Relaxed crystal structures

ZnV3O7 (Pnma), relaxed in r2SCANh:
{"group": "Pnma", "cell": {"a": 9.967, "b": 10.057, "c": 5.3}, "sites": [["Zn", "4c", 0.0616, 0.25, 0.1182], ["V", "4c", 0.2813, 0.25, 0.7234], ["V", "8d", 0.1854, 0.5294, 0.7327], ["O", "4c", 0.4438, 0.25, 0.7058], ["O", "8d", 0.0363, 0.595, 0.7366], ["O", "8d", 0.2095, 0.121, 0.9705], ["O", "8d", 0.2186, 0.1146, 0.5]]}
